Relaxed surfaces of Ag2HgSnTeSe3 (P1)

Miller indices refer to the conventional cell with roughly a = 6.0 Å, b = 6.0 Å, c = 7.5 Å, alpha = 113.6°, beta = 113.6°, gamma = 90.0°. A slab's termination, or an adsorbate's site, needn't be the most stable one. Unless it was free, the lattice is the bulk crystal's, which may come from another functional.

A (01-2) slab (8 Ag, 4 Hg, 12 Se, 4 Sn and 4 Te atoms), relaxed in r2SCAN+rVV10 with the first 12 atoms held:
32
Lattice="6.0964 0 0 -3.0262 10.9679 0 0 0 27.3372" pbc="T T F"
Ag 3.165 6.627 11.387
Te -1.583 8.987 11.756
Ag 5.934 0.227 12.239
Se 1.534 2.134 12.711
Sn 0.089 4.194 13.029
Se 1.517 6.249 13.41
Hg -0.051 8.32 13.928
Se 1.649 10.339 14.361
Ag 3.135 1.44 14.75
Te 4.484 3.8 15.12
Ag 2.878 6.008 15.603
Se -1.522 7.915 16.074
Se -1.095 9.654 7.542
Te 2.138 3.032 7.7
Hg 3.26 8.103 8.313
Ag 0.589 0.92 8.507
Ag 0.171 3.964 9.166
Se 1.328 6.909 9.273
Sn 0.256 9.261 9.734
Se 4.607 0.443 9.997
Hg 2.59 2.555 10.347
Se 4.632 4.472 10.988
Sn 3.017 9.915 16.525
Se 1.417 1.059 16.679
Hg -0.056 3.109 17.388
Se 1.42 5.38 17.712
Ag 3.39 0.845 18.291
Ag -0.082 7.597 18.352
Te 1.745 9.577 18.891
Sn 3.463 5.187 19.182
Se 4.444 2.891 19.503
Se -1.675 7.045 20.358

A (02-3) slab (10 Ag, 5 Hg, 15 Se, 5 Sn and 5 Te atoms), relaxed in r2SCAN+rVV10 with the first 8 atoms held:
40
Lattice="6.0964 0 0 0.0143 17.0829 0 0 0 23.167" pbc="T T F"
Te 4.484 4.295 11.519
Se 4.557 12.688 11.52
Ag 3.135 1.908 11.622
Ag 2.878 6.554 11.558
Se 4.575 8.516 11.645
Sn 3.129 10.599 11.552
Hg 2.989 14.821 11.62
Se 4.689 16.886 11.648
Te 4.862 8.652 6.611
Se 4.508 0.187 6.859
Se 4.878 13.006 7.029
Se 4.84 4.231 7.273
Ag 3.563 6.567 7.748
Ag 3.716 10.83 7.786
Sn 3.838 15.083 7.887
Hg 3.342 2.309 8.069
Hg 5.56 8.526 9.191
Ag 5.768 16.976 9.17
Se 1.499 6.43 9.333
Ag 6.055 12.309 9.305
Te 1.493 14.83 9.266
Sn 0.168 4.288 9.396
Se 1.733 10.394 9.429
Se 1.328 1.962 9.588
Te 1.265 10.592 13.635
Se 1.57 1.859 13.723
Se 1.472 6.148 13.749
Hg 5.937 3.795 13.834
Se 1.473 14.718 13.799
Sn 0.065 16.857 13.822
Ag 5.567 12.863 13.968
Ag 5.932 8.181 14.066
Sn 3.508 6.479 15.186
Hg 3.158 11.38 15.319
Ag 3.557 2.136 15.356
Ag 3.573 14.655 15.382
Se 4.608 4.387 16.067
Se 4.322 8.602 16.067
Te 4.838 16.98 16.177
Se 4.88 12.678 16.47

A (02-3) slab (16 Ag, 8 Hg, 24 Se, 8 Sn and 8 Te atoms), relaxed in r2SCAN+rVV10 with the first 23 atoms held:
64
Lattice="6.0964 0 0 0.0143 17.0829 0 0 0 29.6461" pbc="T T F"
Ag 3.135 1.908 11.622
Se 4.575 8.516 11.645
Hg 2.989 14.821 11.62
Se 4.689 16.886 11.648
Se 1.487 1.935 13.679
Te 1.428 10.624 13.679
Ag 5.918 12.884 13.718
Sn 0.073 16.928 13.711
Hg 6.015 4.067 13.78
Se 1.619 6.132 13.807
Ag 0.079 8.237 13.781
Se 1.519 14.846 13.804
Se 4.527 8.265 15.839
Te 4.468 16.954 15.839
Ag 2.848 2.131 15.878
Sn 3.099 6.175 15.871
Hg 2.96 10.397 15.939
Ag 3.119 14.567 15.941
Se 4.545 4.093 15.964
Se 4.659 12.462 15.967
Te 1.398 6.201 17.999
Sn 0.043 12.505 18.031
Se 1.471 14.595 17.999
Te 4.818 8.608 6.578
Se 4.449 0.174 6.874
Se 4.827 12.983 6.953
Se 4.801 4.18 7.241
Ag 3.498 6.509 7.697
Ag 3.679 10.804 7.741
Sn 3.807 15.048 7.857
Hg 3.267 2.319 8.083
Ag 5.77 16.937 9.134
Hg 5.394 8.474 9.177
Ag 6.021 12.29 9.216
Se 1.414 6.408 9.261
Te 1.479 14.788 9.273
Sn 0.089 4.263 9.397
Se 1.68 10.352 9.374
Se 1.28 1.942 9.612
Te 4.419 4.335 11.518
Ag 2.754 6.632 11.458
Sn 3.075 10.604 11.47
Se 4.604 12.674 11.463
Ag 0.345 3.665 17.879
Ag 5.853 8.486 18.08
Se 1.73 1.516 18.207
Se 1.524 10.416 18.195
Hg 5.879 16.717 18.214
Se 4.637 3.741 19.926
Te 4.292 12.491 20.132
Hg 2.94 5.672 20.29
Se 4.474 8.079 20.274
Sn 3.128 1.699 20.383
Ag 2.513 14.783 20.424
Se 4.552 16.63 20.464
Ag 2.832 10.102 20.635
Ag 0.393 3.978 21.678
Sn 0.452 8.359 21.679
Hg 0.125 13.258 21.791
Ag 0.656 16.64 21.964
Se 1.511 6.209 22.464
Se 1.218 10.468 22.64
Te 1.819 1.932 22.738
Se 1.852 14.552 22.938
